Relaxed surfaces of GaAlN2 (I-42d)

Miller indices refer to the conventional cell with roughly a = 4.4 Å, c = 8.9 Å. A slab's termination, or an adsorbate's site, needn't be the most stable one. Unless it was free, the lattice is the bulk crystal's, which may come from another functional.

A (110) slab with H added as an adsorbate (6 Al, 6 Ga, 1 H and 12 N atoms, net moment 0.8 μB), relaxed in RPBE with the first 12 atoms held:
25
Lattice="5.5197 0 0 -1.8437 5.2026 0 0 0 21.9917" pbc="T T F"
N -0.897 4.487 5.701
N 2.82 1.954 5.8
Ga 2.599 0.11 5.966
Al 4.458 2.702 5.985
N 0.061 1.957 7.294
Al 1.861 2.588 7.303
Ga -1.826 5.186 7.304
N 1.85 4.494 7.392
N 2.75 1.899 8.9
Ga -0.901 2.585 8.968
N -0.869 4.571 8.988
Al 0.946 5.184 8.967
Ga 1.849 2.581 10.51
N 1.898 4.568 10.514
Al -1.804 5.181 10.547
N -0.008 1.894 10.589
N -0.908 4.488 12.093
Ga 0.924 5.197 12.122
N 2.827 1.963 12.196
Al -0.881 2.578 12.194
Al 1.686 2.64 13.496
N 0.041 1.967 13.706
Ga 0.135 0.043 13.822
N 1.933 4.469 13.752
H 1.394 4.797 14.564

A (110) slab with H added as an adsorbate (6 Al, 6 Ga, 1 H and 12 N atoms, net moment 0.8 μB), relaxed in RPBE with the first 12 atoms held:
25
Lattice="5.5197 0 0 -1.8437 5.2026 0 0 0 21.9917" pbc="T T F"
N -0.897 4.487 5.701
N 2.82 1.954 5.8
Ga 2.599 0.11 5.966
Al 4.458 2.702 5.985
N 0.061 1.957 7.294
Al 1.861 2.588 7.303
Ga -1.826 5.186 7.304
N 1.85 4.494 7.392
N 2.75 1.899 8.9
Ga -0.901 2.585 8.968
N -0.869 4.571 8.988
Al 0.946 5.184 8.967
Ga 1.857 2.594 10.508
N 1.894 4.574 10.5
Al -1.809 5.172 10.547
N 0 1.89 10.602
Al 4.598 2.593 12.123
N -0.91 4.488 12.092
N 2.81 1.947 12.196
Ga 0.949 5.167 12.197
Al 1.747 2.736 13.496
N 0.078 1.922 13.677
N 1.846 4.504 13.803
Ga 3.69 5.073 13.828
H -0.371 2.292 14.526

A (110) slab (6 Al, 6 Ga and 12 N atoms), relaxed in RPBE with the first 12 atoms held:
24
Lattice="5.5197 0 0 -1.8437 5.2026 0 0 0 21.9917" pbc="T T F"
N -0.897 4.487 5.701
N 2.82 1.954 5.8
Ga 2.599 0.11 5.966
Al 4.458 2.702 5.985
N 0.061 1.957 7.294
Al 1.861 2.588 7.303
Ga -1.826 5.186 7.304
N 1.85 4.494 7.392
N 2.75 1.899 8.9
Ga -0.901 2.585 8.968
N -0.869 4.571 8.988
Al 0.946 5.184 8.967
Ga 1.859 2.586 10.523
N 1.892 4.572 10.504
Al -1.814 5.185 10.525
N -0.009 1.9 10.592
N -0.909 4.496 12.101
N 2.822 1.959 12.197
Al -0.898 2.59 12.189
Ga 0.935 5.188 12.187
Ga 5.361 0.112 13.526
Al 1.699 2.705 13.506
N 0.062 1.956 13.692
N 1.864 4.489 13.789

A (102) slab (10 Al, 10 Ga and 20 N atoms), relaxed in RPBE:
40
Lattice="4.5044 0 0 0 12.7455 0 0 0 20.4016" pbc="T T F"
N 3.449 1.637 6.948
N 3.507 4.783 6.997
N 3.373 11.149 7.005
N 3.424 7.923 7.052
Ga 4.318 0.004 7.202
Al 4.335 3.196 7.229
Al 4.335 6.371 7.243
Ga 4.32 9.55 7.22
Ga 2.293 1.589 8.562
N 1.126 3.185 8.598
Ga 2.292 4.781 8.554
N 1.18 6.416 8.555
Al 2.284 7.971 8.562
N 1.234 9.561 8.59
Al 2.283 11.153 8.567
N 1.179 12.705 8.632
Al 0.04 0.003 10.195
N 3.478 1.596 10.201
Al 0.04 3.188 10.207
N 3.405 4.733 10.244
Ga 0.025 6.374 10.206
N 3.334 7.968 10.201
Ga 0.025 9.563 10.195
N 3.405 11.204 10.157
N 1.126 0.006 11.804
Ga 2.293 1.602 11.84
N 1.179 3.232 11.77
Al 2.283 4.784 11.835
N 1.234 6.375 11.811
Al 2.284 7.966 11.839
N 1.18 9.521 11.847
Ga 2.292 11.155 11.847
Ga 4.318 3.188 13.2
Ga 4.32 6.387 13.182
Al 4.335 9.566 13.159
Al 4.335 12.741 13.173
N 3.424 8.014 13.35
N 3.373 4.788 13.397
N 3.507 11.153 13.405
N 3.449 1.554 13.453

A (102) slab with H added as an adsorbate (20 Al, 20 Ga, 1 H and 40 N atoms), relaxed in RPBE with the first 48 atoms held:
81
Lattice="9.0089 0 0 0 12.7455 0 0 0 20.4016" pbc="T T F"
N 3.449 1.637 5.698
N 7.954 1.637 5.698
N 3.507 4.783 5.747
N 8.011 4.783 5.747
N 3.424 7.923 5.802
N 7.928 7.923 5.802
N 3.373 11.149 5.755
N 7.877 11.149 5.755
Ga 4.318 0.004 5.952
Ga 8.823 0.004 5.952
Al 4.335 3.196 5.979
Al 8.839 3.196 5.979
Al 4.335 6.371 5.993
Al 8.839 6.371 5.993
Ga 4.32 9.55 5.97
Ga 8.824 9.55 5.97
Ga 2.293 1.589 7.312
Ga 6.797 1.589 7.312
N 1.126 3.185 7.348
N 5.63 3.185 7.348
Ga 2.292 4.781 7.304
Ga 6.796 4.781 7.304
N 1.18 6.416 7.305
N 5.684 6.416 7.305
Al 2.284 7.971 7.312
Al 6.788 7.971 7.312
N 1.234 9.561 7.34
N 5.738 9.561 7.34
Al 2.283 11.153 7.317
Al 6.788 11.153 7.317
N 1.179 12.705 7.382
N 5.683 12.705 7.382
Al 0.04 0.003 8.945
Al 4.544 0.003 8.945
Ga 0.025 9.563 8.945
Ga 4.53 9.563 8.945
N 3.405 11.204 8.907
N 7.909 11.204 8.907
N 3.478 1.596 8.951
N 7.983 1.596 8.951
Al 0.04 3.188 8.957
Al 4.544 3.188 8.957
N 3.405 4.733 8.994
N 7.909 4.733 8.994
Ga 0.025 6.374 8.956
Ga 4.53 6.374 8.956
N 3.334 7.968 8.951
N 7.839 7.968 8.951
N 1.178 3.232 10.53
N 5.686 3.241 10.513
Al 2.25 4.783 10.516
N 1.127 0.01 10.56
N 5.623 0.009 10.56
Ga 2.299 1.604 10.59
Ga 6.808 1.591 10.58
Al 6.804 4.783 10.584
N 1.236 6.372 10.577
N 5.743 6.367 10.555
Al 2.288 7.963 10.591
Al 6.796 7.974 10.581
N 1.183 9.516 10.605
N 5.679 9.518 10.604
Ga 2.292 11.155 10.597
Ga 6.796 11.155 10.599
Al 4.332 9.574 11.921
Al 8.84 9.567 11.915
Al 4.334 12.734 11.937
Al 8.84 12.739 11.93
Ga 4.459 3.103 12.013
Ga 8.822 3.183 11.979
Ga 8.824 6.39 11.962
Ga 4.458 6.471 12.001
N 3.433 4.785 12.117
N 3.419 8.011 12.124
N 7.921 8.016 12.101
N 3.443 1.556 12.231
N 7.943 1.551 12.206
N 7.866 4.787 12.167
N 3.498 11.154 12.171
N 8.009 11.153 12.162
H 2.861 4.79 12.971
